Relaxed structures from a DFT study of these cases:
- a 2-atom Mo cluster on fluorinated α-Al2O3(0001), with 15.3 bridging F per nm²
- a single Mo adatom on fluorinated α-Al2O3(0001), with 15.3 bridging F per nm²
- a 3-atom Mo cluster on fluorinated α-Al2O3(0001), with 15.3 bridging F per nm²
- a 4-atom Mo cluster on fluorinated α-Al2O3(0001), with 15.3 bridging F per nm²
- a 5-atom Mo cluster on fluorinated α-Al2O3(0001), with 15.3 bridging F per nm²
- a 6-atom Mo cluster on fluorinated α-Al2O3(0001), with 15.3 bridging F per nm²

They can include metastable forms and reference structures, such as a clean host or a free molecule. Learned potentials proposed many of the starting structures, and made any amorphous part.

A slab (Al42F42MoO42, net moment 6 μB), relaxed in r2SCAN+rVV10 with the first 28 atoms held:
127
Lattice="12.5758 0 0 -6.2879 10.891 0 0 0 24.8" pbc="T T F"
F 10.911 0.64 2
F 1.388 1.123 2
F 3.873 1.349 2
F 6.419 2.195 2
F 9.472 2.679 2
F -0.618 2.905 2
F 1.928 3.751 2
F 4.981 4.235 2
F 7.466 4.461 2
F -2.564 5.307 2
F 0.489 5.791 2
F 2.975 6.017 2
F 5.521 6.863 2
F -4.002 7.347 2
F -1.516 7.573 2
F 1.03 8.419 2
F 4.082 8.903 2
F 6.568 9.129 2
F -3.462 9.975 2
F -0.409 10.458 2
F 2.077 10.684 2
Al 5.39 1.037 2.824
Al 0.899 2.593 2.824
Al 8.984 4.149 2.824
Al 4.492 5.705 2.824
Al 0.001 7.261 2.824
Al -4.49 8.817 2.824
Al 3.594 10.373 2.824
Al 2.696 0.519 3.151
Al 10.78 2.075 3.151
Al 6.289 3.63 3.151
Al 1.797 5.186 3.151
Al -2.694 6.742 3.151
Al 5.391 8.298 3.151
Al 0.899 9.854 3.151
O 4.28 0.076 4.065
O 6.778 0.556 4.065
O 9.604 0.924 4.065
O -0.211 1.632 4.065
O 2.287 2.112 4.065
O 5.113 2.479 4.065
O 7.873 3.188 4.065
O 10.371 3.668 4.065
O 0.622 4.035 4.065
O 3.382 4.744 4.064
O 5.88 5.224 4.065
O 8.706 5.591 4.064
O -1.109 6.3 4.065
O 1.388 6.78 4.065
O 4.215 7.147 4.065
O 6.975 7.855 4.065
O -3.103 8.336 4.065
O -0.277 8.703 4.065
O 2.484 9.411 4.065
O 4.982 9.892 4.065
O -4.768 10.259 4.065
Al 0.001 0 4.881
Al 8.085 1.556 4.88
Al 3.594 3.112 4.88
Al -0.898 4.668 4.881
Al 7.187 6.223 4.88
Al 2.696 7.78 4.88
Al -1.796 9.335 4.881
Al 5.39 1.037 5.425
Al 0.899 2.593 5.425
Al 8.984 4.149 5.425
Al 4.492 5.705 5.425
Al 0.001 7.261 5.424
Al -4.49 8.817 5.424
Al 3.594 10.373 5.425
O 8.362 0.113 6.241
O 11.189 0.482 6.241
O 1.112 0.961 6.241
O 3.871 1.669 6.241
O 6.697 2.038 6.241
O 9.197 2.517 6.241
O -0.621 3.225 6.241
O 2.206 3.594 6.241
O 4.706 4.073 6.241
O 7.464 4.781 6.241
O -2.285 5.15 6.241
O 0.214 5.629 6.241
O 2.972 6.337 6.241
O 5.799 6.706 6.241
O 8.299 7.185 6.241
O -1.519 7.892 6.241
O 1.308 8.262 6.241
O 3.807 8.74 6.241
O 6.566 9.448 6.241
O -3.184 9.817 6.241
O -0.684 10.296 6.241
Al 2.696 0.518 7.163
Al 10.78 2.075 7.163
Al 6.289 3.63 7.161
Al 1.796 5.187 7.161
Al -2.694 6.742 7.163
Al 5.391 8.299 7.161
Al 0.899 9.854 7.163
Al 0.001 0 7.476
Al 8.086 1.556 7.476
Al 3.594 3.11 7.475
Al -0.897 4.668 7.476
Al 7.189 6.225 7.474
Al 2.694 7.78 7.474
Al -1.796 9.335 7.476
F 7.057 0.401 8.31
F 9.6 1.243 8.31
F -0.485 1.469 8.31
F 2.565 1.957 8.31
F 5.109 2.799 8.31
F 7.599 3.025 8.309
F -1.926 3.513 8.31
F 0.618 4.355 8.309
F 3.108 4.581 8.308
F 6.158 5.069 8.308
F 8.702 5.91 8.31
F -1.383 6.136 8.31
F 1.668 6.624 8.31
F 4.21 7.465 8.308
F 6.7 7.692 8.31
F -2.825 8.18 8.309
F -0.281 9.022 8.31
F 2.21 9.248 8.31
F 5.26 9.736 8.309
F -4.773 10.577 8.31
F -2.282 10.804 8.309
Mo 4.493 5.703 11.359

A slab (Al42F42MoO42, net moment 6 μB), relaxed in r2SCAN+rVV10 with the first 28 atoms held:
127
Lattice="12.5758 0 0 -6.2879 10.891 0 0 0 24.8" pbc="T T F"
F 10.911 0.64 2
F 1.388 1.123 2
F 3.873 1.349 2
F 6.419 2.195 2
F 9.472 2.679 2
F -0.618 2.905 2
F 1.928 3.751 2
F 4.981 4.235 2
F 7.466 4.461 2
F -2.564 5.307 2
F 0.489 5.791 2
F 2.975 6.017 2
F 5.521 6.863 2
F -4.002 7.347 2
F -1.516 7.573 2
F 1.03 8.419 2
F 4.082 8.903 2
F 6.568 9.129 2
F -3.462 9.975 2
F -0.409 10.458 2
F 2.077 10.684 2
Al 5.39 1.037 2.824
Al 0.899 2.593 2.824
Al 8.984 4.149 2.824
Al 4.492 5.705 2.824
Al 0.001 7.261 2.824
Al -4.49 8.817 2.824
Al 3.594 10.373 2.824
Al 2.696 0.519 3.152
Al 10.78 2.075 3.152
Al 6.289 3.63 3.152
Al 1.797 5.186 3.152
Al -2.694 6.742 3.152
Al 5.39 8.298 3.152
Al 0.899 9.854 3.152
O 4.28 0.076 4.066
O 6.778 0.556 4.066
O 9.605 0.924 4.066
O -0.211 1.632 4.066
O 2.287 2.112 4.066
O 5.113 2.48 4.066
O 7.873 3.188 4.066
O 10.371 3.668 4.066
O 0.622 4.035 4.066
O 3.382 4.744 4.066
O 5.88 5.224 4.066
O 8.706 5.591 4.066
O -1.11 6.3 4.066
O 1.388 6.78 4.066
O 4.215 7.147 4.065
O 6.975 7.856 4.066
O -3.103 8.335 4.066
O -0.276 8.703 4.066
O 2.483 9.412 4.066
O 4.982 9.892 4.065
O -4.767 10.259 4.066
Al 0.001 0 4.88
Al 8.085 1.556 4.882
Al 3.594 3.112 4.881
Al -0.897 4.668 4.881
Al 7.187 6.224 4.88
Al 2.696 7.78 4.881
Al -1.796 9.335 4.88
Al 5.391 1.038 5.425
Al 0.899 2.594 5.426
Al 8.983 4.149 5.425
Al 4.492 5.705 5.426
Al 0.001 7.261 5.426
Al -4.491 8.817 5.426
Al 3.593 10.373 5.425
O 8.362 0.113 6.242
O 11.188 0.482 6.242
O 1.112 0.961 6.241
O 3.87 1.669 6.241
O 6.697 2.038 6.242
O 9.197 2.517 6.242
O -0.621 3.225 6.242
O 2.206 3.594 6.242
O 4.706 4.072 6.242
O 7.463 4.78 6.242
O -2.285 5.15 6.241
O 0.214 5.628 6.241
O 2.972 6.336 6.242
O 5.799 6.706 6.241
O 8.299 7.184 6.242
O -1.519 7.892 6.241
O 1.308 8.262 6.242
O 3.807 8.741 6.241
O 6.565 9.448 6.242
O -3.184 9.818 6.242
O -0.684 10.296 6.242
Al 2.697 0.52 7.161
Al 10.78 2.075 7.164
Al 6.288 3.63 7.164
Al 1.797 5.186 7.163
Al -2.693 6.74 7.16
Al 5.389 8.299 7.16
Al 0.9 9.854 7.164
Al -0.001 0.001 7.476
Al 8.085 1.556 7.477
Al 3.594 3.112 7.477
Al -0.897 4.668 7.477
Al 7.187 6.221 7.476
Al 2.695 7.779 7.477
Al -1.794 9.337 7.476
F 7.056 0.401 8.311
F 9.6 1.242 8.311
F -0.485 1.469 8.31
F 2.565 1.957 8.31
F 5.108 2.798 8.31
F 7.599 3.025 8.311
F -1.927 3.513 8.31
F 0.618 4.354 8.31
F 3.109 4.581 8.31
F 6.158 5.068 8.311
F 8.702 5.911 8.311
F -1.383 6.137 8.309
F 1.666 6.625 8.31
F 4.211 7.466 8.31
F 6.701 7.691 8.309
F -2.824 8.18 8.309
F -0.28 9.022 8.311
F 2.211 9.248 8.31
F 5.261 9.736 8.311
F -4.773 10.578 8.31
F -2.282 10.804 8.311
Mo -4.402 8.781 11.276

A slab (Al42F42MoO42, net moment 6 μB), relaxed in PBEsol with the first 28 atoms held:
127
Lattice="12.5758 0 0 -6.2879 10.891 0 0 0 24.8" pbc="T T F"
F 10.911 0.64 2
F 1.388 1.123 2
F 3.873 1.349 2
F 6.419 2.195 2
F 9.472 2.679 2
F -0.618 2.905 2
F 1.928 3.751 2
F 4.981 4.235 2
F 7.466 4.461 2
F -2.564 5.307 2
F 0.489 5.791 2
F 2.975 6.017 2
F 5.521 6.863 2
F -4.002 7.347 2
F -1.516 7.573 2
F 1.03 8.419 2
F 4.082 8.903 2
F 6.568 9.129 2
F -3.462 9.975 2
F -0.409 10.458 2
F 2.077 10.684 2
Al 5.39 1.037 2.824
Al 0.899 2.593 2.824
Al 8.984 4.149 2.824
Al 4.492 5.705 2.824
Al 0.001 7.261 2.824
Al -4.49 8.817 2.824
Al 3.594 10.373 2.824
Al 2.696 0.519 3.167
Al 10.78 2.075 3.167
Al 6.289 3.63 3.166
Al 1.797 5.186 3.166
Al -2.694 6.742 3.167
Al 5.391 8.298 3.166
Al 0.899 9.854 3.167
O 4.28 0.077 4.079
O 6.777 0.556 4.079
O 9.605 0.923 4.079
O -0.211 1.633 4.079
O 2.285 2.112 4.079
O 5.114 2.479 4.079
O 7.874 3.189 4.079
O 10.37 3.668 4.079
O 0.623 4.035 4.079
O 3.382 4.745 4.079
O 5.878 5.224 4.079
O 8.707 5.59 4.079
O -1.109 6.301 4.079
O 1.387 6.78 4.079
O 4.216 7.146 4.079
O 6.976 7.857 4.079
O -3.104 8.335 4.079
O -0.275 8.702 4.08
O 2.484 9.413 4.079
O 4.98 9.891 4.079
O -4.767 10.258 4.079
Al 0.001 0 4.903
Al 8.085 1.556 4.903
Al 3.594 3.112 4.903
Al -0.898 4.668 4.903
Al 7.187 6.223 4.903
Al 2.696 7.78 4.903
Al -1.796 9.335 4.904
Al 5.39 1.037 5.439
Al 0.899 2.593 5.439
Al 8.984 4.149 5.439
Al 4.492 5.705 5.439
Al 0.001 7.261 5.438
Al -4.49 8.817 5.438
Al 3.594 10.373 5.439
O 8.36 0.113 6.264
O 11.19 0.484 6.264
O 1.113 0.96 6.264
O 3.869 1.669 6.264
O 6.698 2.039 6.263
O 9.198 2.515 6.264
O -0.622 3.225 6.264
O 2.207 3.595 6.264
O 4.707 4.071 6.264
O 7.462 4.781 6.264
O -2.284 5.151 6.264
O 0.215 5.627 6.264
O 2.97 6.336 6.264
O 5.8 6.707 6.264
O 8.3 7.183 6.264
O -1.52 7.893 6.264
O 1.309 8.263 6.264
O 3.808 8.739 6.264
O 6.563 9.448 6.263
O -3.182 9.819 6.264
O -0.683 10.294 6.264
Al 2.696 0.518 7.192
Al 10.78 2.075 7.192
Al 6.289 3.63 7.19
Al 1.797 5.186 7.19
Al -2.693 6.742 7.191
Al 5.391 8.299 7.19
Al 0.899 9.854 7.192
Al 0.001 0 7.506
Al 8.086 1.556 7.505
Al 3.595 3.11 7.505
Al -0.897 4.668 7.506
Al 7.188 6.225 7.505
Al 2.695 7.78 7.505
Al -1.795 9.335 7.506
F 7.054 0.401 8.35
F 2.562 1.956 8.35
F 5.111 2.795 8.35
F 7.6 3.028 8.349
F 0.62 4.351 8.349
F 8.704 5.908 8.35
F 1.662 6.624 8.349
F 6.703 7.696 8.349
F -0.279 9.02 8.35
F 2.211 9.251 8.35
F 5.257 9.736 8.349
F 9.602 1.241 8.35
F -0.484 1.471 8.35
F -1.928 3.512 8.35
F 3.109 4.582 8.351
F 6.156 5.068 8.351
F -1.382 6.139 8.35
F 4.212 7.465 8.352
F -2.826 8.179 8.35
F -4.771 10.576 8.35
F -2.281 10.806 8.35
Mo 4.493 5.702 11.594

A slab (Al42F42MoO42, net moment 6 μB), relaxed in rev-vdW-DF2 with the first 28 atoms held:
127
Lattice="12.5758 0 0 -6.2879 10.891 0 0 0 24.8" pbc="T T F"
F 10.911 0.64 2
F 1.388 1.123 2
F 3.873 1.349 2
F 6.419 2.195 2
F 9.472 2.679 2
F -0.618 2.905 2
F 1.928 3.751 2
F 4.981 4.235 2
F 7.466 4.461 2
F -2.564 5.307 2
F 0.489 5.791 2
F 2.975 6.017 2
F 5.521 6.863 2
F -4.002 7.347 2
F -1.516 7.573 2
F 1.03 8.419 2
F 4.082 8.903 2
F 6.568 9.129 2
F -3.462 9.975 2
F -0.409 10.458 2
F 2.077 10.684 2
Al 5.39 1.037 2.824
Al 0.899 2.593 2.824
Al 8.984 4.149 2.824
Al 4.492 5.705 2.824
Al 0.001 7.261 2.824
Al -4.49 8.817 2.824
Al 3.594 10.373 2.824
Al 2.696 0.519 3.175
Al 10.78 2.075 3.175
Al 6.289 3.63 3.175
Al 1.797 5.186 3.175
Al -2.694 6.742 3.175
Al 5.391 8.298 3.175
Al 0.899 9.854 3.175
O 4.28 0.076 4.089
O 6.778 0.556 4.089
O 9.605 0.924 4.089
O -0.212 1.632 4.089
O 2.287 2.112 4.09
O 5.113 2.48 4.089
O 7.873 3.188 4.089
O 10.371 3.668 4.089
O 0.622 4.036 4.089
O 3.381 4.744 4.089
O 5.88 5.224 4.089
O 8.707 5.591 4.089
O -1.11 6.3 4.089
O 1.388 6.779 4.089
O 4.215 7.147 4.089
O 6.975 7.856 4.089
O -3.103 8.335 4.089
O -0.276 8.703 4.089
O 2.483 9.412 4.089
O 4.981 9.891 4.089
O -4.767 10.259 4.089
Al 0.001 0 4.918
Al 8.085 1.556 4.917
Al 3.594 3.112 4.917
Al -0.898 4.668 4.918
Al 7.187 6.223 4.917
Al 2.696 7.78 4.917
Al -1.796 9.335 4.918
Al 5.39 1.037 5.456
Al 0.899 2.593 5.457
Al 8.984 4.149 5.456
Al 4.492 5.705 5.456
Al 0.001 7.261 5.456
Al -4.49 8.817 5.456
Al 3.594 10.373 5.456
O 8.36 0.112 6.285
O 11.189 0.485 6.285
O 1.114 0.96 6.286
O 3.868 1.668 6.286
O 6.698 2.04 6.285
O 9.199 2.516 6.286
O -0.623 3.224 6.285
O 2.207 3.596 6.285
O 4.707 4.071 6.285
O 7.461 4.78 6.285
O -2.285 5.152 6.285
O 0.216 5.628 6.285
O 2.97 6.336 6.285
O 5.8 6.708 6.285
O 8.301 7.183 6.286
O -1.522 7.891 6.285
O 1.308 8.264 6.285
O 3.809 8.739 6.285
O 6.563 9.448 6.285
O -3.183 9.82 6.285
O -0.683 10.295 6.286
Al 2.696 0.518 7.217
Al 10.78 2.075 7.216
Al 6.289 3.63 7.214
Al 1.796 5.187 7.214
Al -2.694 6.742 7.216
Al 5.391 8.299 7.214
Al 0.899 9.854 7.216
Al 0.001 0 7.536
Al 8.086 1.556 7.536
Al 3.594 3.11 7.535
Al -0.897 4.668 7.536
Al 7.189 6.225 7.535
Al 2.694 7.78 7.535
Al -1.796 9.335 7.536
F 7.042 0.406 8.379
F 9.604 1.228 8.379
F -0.474 1.48 8.379
F 2.55 1.961 8.379
F 5.113 2.784 8.379
F 7.61 3.036 8.378
F -1.941 3.517 8.379
F 0.622 4.34 8.378
F 3.119 4.591 8.378
F 6.143 5.073 8.378
F 8.706 5.895 8.379
F -1.372 6.147 8.379
F 1.653 6.628 8.379
F 4.214 7.451 8.377
F 6.711 7.703 8.379
F -2.84 8.184 8.379
F -0.277 9.007 8.379
F 2.221 9.259 8.379
F 5.245 9.74 8.378
F -4.769 10.562 8.379
F -2.271 10.814 8.379
Mo 4.493 5.703 11.428

A slab (Al42F42Mo2O42), relaxed in r2SCAN+rVV10 with the first 28 atoms held:
128
Lattice="12.5758 0 0 -6.2879 10.891 0 0 0 24.8" pbc="T T F"
F 10.911 0.64 2
F 1.388 1.123 2
F 3.873 1.349 2
F 6.419 2.195 2
F 9.472 2.679 2
F -0.618 2.905 2
F 1.928 3.751 2
F 4.981 4.235 2
F 7.466 4.461 2
F -2.564 5.307 2
F 0.489 5.791 2
F 2.975 6.017 2
F 5.521 6.863 2
F -4.002 7.347 2
F -1.516 7.573 2
F 1.03 8.419 2
F 4.082 8.903 2
F 6.568 9.129 2
F -3.462 9.975 2
F -0.409 10.458 2
F 2.077 10.684 2
Al 5.39 1.037 2.824
Al 0.899 2.593 2.824
Al 8.984 4.149 2.824
Al 4.492 5.705 2.824
Al 0.001 7.261 2.824
Al -4.49 8.817 2.824
Al 3.594 10.373 2.824
Al 2.696 0.519 3.153
Al 10.78 2.075 3.153
Al 6.289 3.63 3.153
Al 1.797 5.186 3.153
Al -2.694 6.742 3.153
Al 5.391 8.298 3.153
Al 0.899 9.854 3.153
O 4.279 0.076 4.066
O 6.778 0.556 4.066
O 9.605 0.924 4.066
O -0.212 1.632 4.066
O 2.287 2.113 4.065
O 5.113 2.48 4.065
O 7.873 3.188 4.066
O 10.371 3.668 4.066
O 0.622 4.036 4.066
O 3.381 4.744 4.066
O 5.88 5.224 4.066
O 8.706 5.592 4.066
O -1.11 6.299 4.066
O 1.388 6.779 4.066
O 4.215 7.147 4.066
O 6.974 7.856 4.066
O -3.103 8.336 4.066
O -0.276 8.703 4.066
O 2.484 9.412 4.066
O 4.982 9.891 4.066
O -4.767 10.259 4.066
Al 0.001 0 4.881
Al 8.086 1.556 4.881
Al 3.594 3.112 4.88
Al -0.898 4.668 4.881
Al 7.187 6.224 4.881
Al 2.695 7.78 4.88
Al -1.796 9.335 4.882
Al 5.391 1.038 5.426
Al 0.898 2.595 5.425
Al 8.983 4.149 5.426
Al 4.493 5.705 5.426
Al 0 7.261 5.426
Al -4.49 8.816 5.426
Al 3.595 10.373 5.426
O 8.363 0.114 6.238
O 11.189 0.483 6.241
O 1.111 0.963 6.241
O 3.868 1.669 6.24
O 6.697 2.038 6.241
O 9.197 2.517 6.242
O -0.621 3.225 6.242
O 2.205 3.594 6.242
O 4.705 4.073 6.244
O 7.463 4.78 6.241
O -2.285 5.15 6.242
O 0.215 5.629 6.241
O 2.972 6.336 6.242
O 5.799 6.705 6.242
O 8.298 7.185 6.242
O -1.52 7.892 6.241
O 1.309 8.262 6.239
O 3.808 8.74 6.242
O 6.566 9.449 6.242
O -3.184 9.818 6.243
O -0.685 10.296 6.241
Al 2.692 0.52 7.154
Al 10.78 2.075 7.163
Al 6.29 3.63 7.162
Al 1.797 5.188 7.163
Al -2.694 6.743 7.163
Al 5.391 8.298 7.163
Al 0.901 9.854 7.157
Al -0.001 0 7.477
Al 8.086 1.557 7.478
Al 3.592 3.114 7.474
Al -0.898 4.669 7.477
Al 7.187 6.223 7.478
Al 2.697 7.78 7.476
Al -1.794 9.334 7.481
F 7.055 0.399 8.301
F 9.601 1.241 8.31
F -0.483 1.47 8.309
F 2.564 1.958 8.31
F 5.105 2.797 8.315
F 7.598 3.025 8.31
F -1.925 3.513 8.311
F 0.617 4.354 8.31
F 3.108 4.58 8.311
F 6.156 5.068 8.309
F 8.702 5.91 8.31
F -1.384 6.137 8.311
F 1.667 6.626 8.311
F 4.211 7.465 8.31
F 6.702 7.692 8.309
F -2.827 8.181 8.309
F -0.274 9.008 8.3
F 2.213 9.25 8.309
F 5.259 9.736 8.311
F -4.771 10.58 8.309
F -2.281 10.812 8.306
Mo 4.756 0.629 11.317
Mo -0.118 10.166 11.761

A slab (Al42F42Mo2O42), relaxed in r2SCAN+rVV10 with the first 28 atoms held:
128
Lattice="12.5758 0 0 -6.2879 10.891 0 0 0 24.8" pbc="T T F"
F 10.911 0.64 2
F 1.388 1.123 2
F 3.873 1.349 2
F 6.419 2.195 2
F 9.472 2.679 2
F -0.618 2.905 2
F 1.928 3.751 2
F 4.981 4.235 2
F 7.466 4.461 2
F -2.564 5.307 2
F 0.489 5.791 2
F 2.975 6.017 2
F 5.521 6.863 2
F -4.002 7.347 2
F -1.516 7.573 2
F 1.03 8.419 2
F 4.082 8.903 2
F 6.568 9.129 2
F -3.462 9.975 2
F -0.409 10.458 2
F 2.077 10.684 2
Al 5.39 1.037 2.824
Al 0.899 2.593 2.824
Al 8.984 4.149 2.824
Al 4.492 5.705 2.824
Al 0.001 7.261 2.824
Al -4.49 8.817 2.824
Al 3.594 10.373 2.824
Al 2.695 0.519 3.153
Al 10.78 2.075 3.153
Al 6.289 3.631 3.153
Al 1.797 5.186 3.152
Al -2.694 6.742 3.153
Al 5.391 8.298 3.152
Al 0.899 9.854 3.152
O 4.28 0.076 4.066
O 6.778 0.556 4.066
O 9.605 0.924 4.066
O -0.212 1.632 4.066
O 2.287 2.112 4.065
O 5.114 2.48 4.066
O 7.873 3.188 4.066
O 10.372 3.668 4.066
O 0.622 4.035 4.066
O 3.381 4.745 4.067
O 5.88 5.224 4.066
O 8.707 5.592 4.066
O -1.11 6.299 4.066
O 1.388 6.779 4.066
O 4.215 7.147 4.066
O 6.974 7.856 4.066
O -3.103 8.336 4.065
O -0.275 8.703 4.066
O 2.483 9.411 4.066
O 4.981 9.891 4.066
O -4.768 10.259 4.066
Al 0.001 0 4.882
Al 8.085 1.556 4.881
Al 3.594 3.112 4.881
Al -0.897 4.667 4.882
Al 7.187 6.224 4.882
Al 2.696 7.779 4.878
Al -1.796 9.335 4.88
Al 5.391 1.038 5.426
Al 0.899 2.592 5.425
Al 8.984 4.149 5.427
Al 4.494 5.705 5.426
Al 0 7.26 5.425
Al -4.492 8.818 5.425
Al 3.595 10.373 5.425
O 8.362 0.112 6.241
O 11.188 0.481 6.242
O 1.113 0.961 6.241
O 3.871 1.669 6.241
O 6.698 2.039 6.241
O 9.197 2.516 6.241
O -0.621 3.224 6.242
O 2.207 3.594 6.237
O 4.706 4.073 6.242
O 7.464 4.781 6.242
O -2.284 5.151 6.242
O 0.216 5.628 6.24
O 2.972 6.336 6.242
O 5.799 6.706 6.242
O 8.298 7.186 6.24
O -1.521 7.894 6.238
O 1.307 8.261 6.242
O 3.808 8.74 6.241
O 6.565 9.448 6.242
O -3.184 9.818 6.241
O -0.684 10.296 6.243
Al 2.695 0.52 7.163
Al 10.78 2.074 7.164
Al 6.289 3.631 7.163
Al 1.798 5.181 7.155
Al -2.696 6.744 7.158
Al 5.393 8.298 7.164
Al 0.9 9.855 7.159
Al 0.001 0.001 7.478
Al 8.085 1.556 7.478
Al 3.595 3.112 7.478
Al -0.898 4.664 7.48
Al 7.189 6.223 7.479
Al 2.699 7.782 7.473
Al -1.799 9.337 7.474
F 7.056 0.398 8.309
F 9.599 1.24 8.309
F -0.486 1.468 8.31
F 2.565 1.957 8.31
F 5.109 2.799 8.311
F 7.6 3.025 8.31
F -1.928 3.512 8.31
F 0.622 4.353 8.305
F 3.11 4.585 8.305
F 6.159 5.069 8.31
F 8.706 5.911 8.308
F -1.372 6.148 8.3
F 1.664 6.627 8.313
F 4.21 7.465 8.31
F 6.703 7.692 8.31
F -2.826 8.181 8.308
F -0.284 9.021 8.313
F 2.206 9.245 8.313
F 5.26 9.736 8.31
F -4.772 10.577 8.309
F -2.282 10.804 8.31
Mo 0.093 6.92 11.059
Mo -0.757 5.627 12.342

A slab (Al42F42Mo2O42), relaxed in r2SCAN+rVV10 with the first 28 atoms held:
128
Lattice="12.5758 0 0 -6.2879 10.891 0 0 0 24.8" pbc="T T F"
F 10.911 0.64 2
F 1.388 1.123 2
F 3.873 1.349 2
F 6.419 2.195 2
F 9.472 2.679 2
F -0.618 2.905 2
F 1.928 3.751 2
F 4.981 4.235 2
F 7.466 4.461 2
F -2.564 5.307 2
F 0.489 5.791 2
F 2.975 6.017 2
F 5.521 6.863 2
F -4.002 7.347 2
F -1.516 7.573 2
F 1.03 8.419 2
F 4.082 8.903 2
F 6.568 9.129 2
F -3.462 9.975 2
F -0.409 10.458 2
F 2.077 10.684 2
Al 5.39 1.037 2.824
Al 0.899 2.593 2.824
Al 8.984 4.149 2.824
Al 4.492 5.705 2.824
Al 0.001 7.261 2.824
Al -4.49 8.817 2.824
Al 3.594 10.373 2.824
Al 2.696 0.519 3.153
Al 10.78 2.075 3.153
Al 6.289 3.63 3.152
Al 1.797 5.186 3.152
Al -2.694 6.742 3.152
Al 5.391 8.299 3.152
Al 0.899 9.854 3.152
O 4.28 0.076 4.066
O 6.778 0.556 4.065
O 9.605 0.924 4.066
O -0.211 1.632 4.066
O 2.287 2.112 4.066
O 5.113 2.479 4.066
O 7.873 3.188 4.066
O 10.371 3.668 4.066
O 0.622 4.036 4.066
O 3.382 4.744 4.066
O 5.88 5.224 4.065
O 8.707 5.591 4.066
O -1.11 6.3 4.066
O 1.389 6.78 4.065
O 4.215 7.148 4.066
O 6.974 7.856 4.066
O -3.103 8.336 4.066
O -0.276 8.703 4.066
O 2.484 9.411 4.066
O 4.982 9.891 4.066
O -4.768 10.259 4.066
Al 0.001 0.001 4.881
Al 8.085 1.556 4.881
Al 3.594 3.112 4.882
Al -0.897 4.668 4.882
Al 7.187 6.224 4.878
Al 2.695 7.779 4.88
Al -1.796 9.335 4.882
Al 5.39 1.037 5.425
Al 0.899 2.593 5.427
Al 8.984 4.149 5.426
Al 4.492 5.705 5.425
Al 0 7.262 5.425
Al -4.49 8.818 5.425
Al 3.594 10.373 5.426
O 8.362 0.113 6.242
O 11.189 0.482 6.242
O 1.112 0.961 6.242
O 3.87 1.669 6.242
O 6.698 2.037 6.24
O 9.197 2.517 6.242
O -0.621 3.225 6.242
O 2.207 3.594 6.242
O 4.707 4.073 6.24
O 7.462 4.781 6.242
O -2.285 5.15 6.242
O 0.214 5.629 6.24
O 2.972 6.338 6.24
O 5.798 6.706 6.242
O 8.299 7.185 6.241
O -1.519 7.892 6.242
O 1.307 8.263 6.241
O 3.808 8.74 6.243
O 6.566 9.447 6.241
O -3.184 9.818 6.242
O -0.684 10.296 6.241
Al 2.695 0.519 7.165
Al 10.781 2.075 7.164
Al 6.289 3.626 7.156
Al 1.796 5.188 7.159
Al -2.692 6.742 7.164
Al 5.391 8.3 7.159
Al 0.898 9.856 7.164
Al 0.001 0 7.478
Al 8.086 1.556 7.478
Al 3.594 3.11 7.48
Al -0.896 4.667 7.479
Al 7.191 6.226 7.472
Al 2.691 7.781 7.475
Al -1.796 9.336 7.478
F 7.055 0.403 8.309
F 9.601 1.242 8.311
F -0.485 1.469 8.311
F 2.562 1.957 8.31
F 5.113 2.798 8.307
F 7.599 3.028 8.307
F -1.926 3.513 8.311
F 0.621 4.353 8.308
F 3.118 4.592 8.3
F 6.155 5.071 8.313
F 8.701 5.91 8.311
F -1.382 6.137 8.31
F 1.665 6.625 8.308
F 4.208 7.462 8.313
F 6.699 7.69 8.311
F -2.826 8.18 8.31
F -0.281 9.022 8.31
F 2.21 9.25 8.31
F 5.259 9.733 8.31
F -4.773 10.576 8.31
F -2.282 10.805 8.31
Mo 4.666 5.598 11.026
Mo 3.631 4.528 12.377
